Relaxed structures from a DFT study of Ge on Al's site next to a vacancy of Al in Al2O3 (R-3c)

They can include metastable forms, forms that only their symmetry keeps from distorting, and reference structures, such as a clean host or a free molecule. Many lattices were held, and may come from another functional. Learned potentials proposed many of the starting structures, and made any amorphous part.

A supercell with the defect (74 Al, 1 Ge and 114 O atoms, charge -1, net moment 1 μB), relaxed in HSE06:
189
Lattice="4.7596 10.9917 -4.3321 7.1393 -9.6178 -4.3321 -11.8989 -1.374 -4.3321" pbc="T T T"
Al -0.007 0.012 -11.051
Al 0 -2.749 -10.585
Al -2.484 1.277 -10.597
Al 2.382 1.358 -10.612
O -3.107 -5.38 -9.755
O -3.11 -2.84 -9.769
O 4.017 1.268 -9.785
O -3.124 2.849 -9.772
O 1.648 2.855 -9.758
O -0.924 4.118 -9.751
O -0.922 -4.124 -9.747
O 1.652 -2.872 -9.74
O -0.716 -1.273 -9.731
O 4.027 -1.262 -9.732
O 1.458 -0.003 -9.744
O -0.74 1.253 -9.746
O -3.104 5.384 -9.74
O -3.251 0.017 -9.614
O 6.21 0.008 -9.626
O 8.788 1.263 -9.627
Al -4.769 -5.477 -8.926
Al 0.007 -5.49 -8.902
Al -2.372 -1.369 -8.892
Al 2.374 -1.383 -8.903
Al 7.161 -1.416 -8.906
Al -0.006 2.727 -8.925
Al 4.716 2.748 -8.948
Al -2.387 6.879 -8.897
Al -4.7 2.834 -8.846
Al 7.141 1.373 -8.66
Al -4.728 -0.068 -8.519
Al -4.757 -8.235 -8.424
Al -2.38 -4.119 -8.433
Al 2.396 -4.136 -8.402
Al -0.004 -0.005 -8.419
Al 4.733 -0.042 -8.406
Al 9.564 -0.003 -8.408
Al -2.349 4.138 -8.428
Al 2.363 4.126 -8.432
Al -4.751 8.262 -8.405
O 7.863 -0.109 -7.693
O 5.481 1.505 -7.688
O 8.046 2.747 -7.674
O -3.839 -9.618 -7.586
O -6.41 -8.355 -7.595
O -1.672 -8.339 -7.602
O -4.034 -6.753 -7.587
O 0.732 -6.775 -7.561
O -6.22 -5.5 -7.577
O -1.453 -5.498 -7.59
O 3.303 -5.515 -7.582
O -4.035 -4.239 -7.593
O 0.736 -4.241 -7.581
O 5.489 -4.232 -7.583
O -1.641 -2.648 -7.584
O 3.113 -2.641 -7.569
O 7.869 -2.64 -7.598
O -3.821 -1.392 -7.553
O 0.925 -1.382 -7.576
O 10.453 -1.383 -7.578
O -6.406 -0.101 -7.583
O 3.095 -0.116 -7.576
O -4.037 1.5 -7.575
O 0.728 1.483 -7.582
O -6.214 2.736 -7.601
O -1.452 2.745 -7.595
O 3.286 2.745 -7.601
O -4.009 4.029 -7.575
O 0.723 4.004 -7.588
O -6.404 5.603 -7.576
O -1.645 5.616 -7.58
O 3.111 5.603 -7.588
O 0.924 6.841 -7.593
O -3.833 6.875 -7.574
O -6.407 8.133 -7.569
O -1.636 8.143 -7.557
O -4.017 9.741 -7.582
O -6.433 -2.652 -7.524
O 5.671 -1.379 -7.546
O -1.622 -0.126 -7.531
O 10.258 1.482 -7.546
O 5.483 4.022 -7.543
Al -4.754 -2.75 -6.752
Al -7.142 1.354 -6.754
Al -2.386 1.369 -6.765
Al 2.396 -6.998 -6.715
Al -7.135 -6.891 -6.745
Al -2.387 -6.865 -6.747
Al -0.001 -2.754 -6.732
Al 4.78 -2.745 -6.713
Al 9.493 -2.736 -6.741
Al 2.371 1.369 -6.74
Al -4.755 5.503 -6.723
Al 0.005 5.49 -6.734
Al 4.756 5.495 -6.728
Al -2.275 9.692 -6.712
Al -4.765 -5.496 -6.271
Al 0.02 -5.502 -6.261
Al 4.747 -5.494 -6.272
Al -7.138 -1.365 -6.255
Al -2.388 -1.389 -6.251
Al 2.38 -1.382 -6.252
Al 7.114 -1.209 -6.262
Al -0.002 2.745 -6.268
Al 4.763 2.71 -6.347
Al -9.516 2.755 -6.27
Al -2.38 6.893 -6.252
Al 2.386 6.884 -6.277
Al 7.144 6.881 -6.256
Al -4.729 2.725 -6.234
O -7.898 0.128 -5.459
O -3.068 2.655 -5.453
O 6.423 -8.126 -5.418
O -0.932 -6.862 -5.424
O 3.847 -6.864 -5.444
O -3.113 -5.613 -5.423
O 1.65 -5.605 -5.399
O 6.411 -5.601 -5.424
O -5.495 -4.013 -5.411
O -0.722 -4.019 -5.418
O 4.031 -4.01 -5.409
O -3.3 -2.79 -5.449
O -8.066 -2.737 -5.402
O 1.451 -2.748 -5.41
O 6.215 -2.729 -5.41
O -10.255 -1.485 -5.417
O -5.489 -1.474 -5.401
O -0.734 -1.496 -5.401
O 4.011 -1.491 -5.393
O -3.117 0.105 -5.404
O 1.648 0.11 -5.414
O -10.44 1.382 -5.423
O -5.674 1.37 -5.407
O -0.916 1.366 -5.415
O 3.841 1.375 -5.443
O -7.855 2.644 -5.431
O 1.649 2.634 -5.422
O -5.481 4.217 -5.421
O -0.722 4.232 -5.42
O 4.037 4.222 -5.426
O -3.299 5.502 -5.413
O 1.465 5.494 -5.426
O 6.229 5.517 -5.395
O -0.73 6.747 -5.417
O 4.035 6.756 -5.414
O 1.652 8.345 -5.448
O 6.416 8.362 -5.408
O 3.84 9.617 -5.4
O 1.658 -8.13 -5.304
O 6.366 0.071 -5.293
O 6.312 2.739 -5.262
Al 4.788 -8.204 -4.575
Al -2.373 -4.125 -4.578
Al 2.378 -4.112 -4.573
Al -9.523 -0.002 -4.58
Al -0.001 -0.01 -4.565
Al 4.756 -0.003 -4.561
Al -2.376 4.128 -4.573
Al 2.388 4.122 -4.587
Al 4.77 8.248 -4.571
Ge -4.756 -0.005 -4.373
Al 2.359 -6.824 -4.083
Al -4.754 -2.794 -4.107
Al -0.018 -2.748 -4.075
Al 4.764 -2.741 -4.082
Al -7.175 1.394 -4.112
Al -2.34 1.396 -4.111
Al 2.376 1.376 -4.098
Al 0.004 5.493 -4.087
Al 4.753 5.503 -4.101
O -4.006 -1.344 -3.354
O -6.297 0.021 -3.358
O -3.972 1.323 -3.362
O 3.296 0.005 -3.254
O 0.727 1.261 -3.253
O -1.627 2.872 -3.262
O 3.109 2.866 -3.266
O 0.93 4.122 -3.255
O 3.11 5.388 -3.252
O 3.11 -5.371 -3.243
O 0.919 -4.118 -3.239
O -1.663 -2.855 -3.247
O 3.104 -2.856 -3.24
O 0.725 -1.262 -3.245
O -1.472 0.006 -3.225
Al 2.378 -1.366 -2.398
Al -2.495 -1.321 -2.377
Al 0.007 2.752 -2.406
Al -0.017 -0.011 -1.924
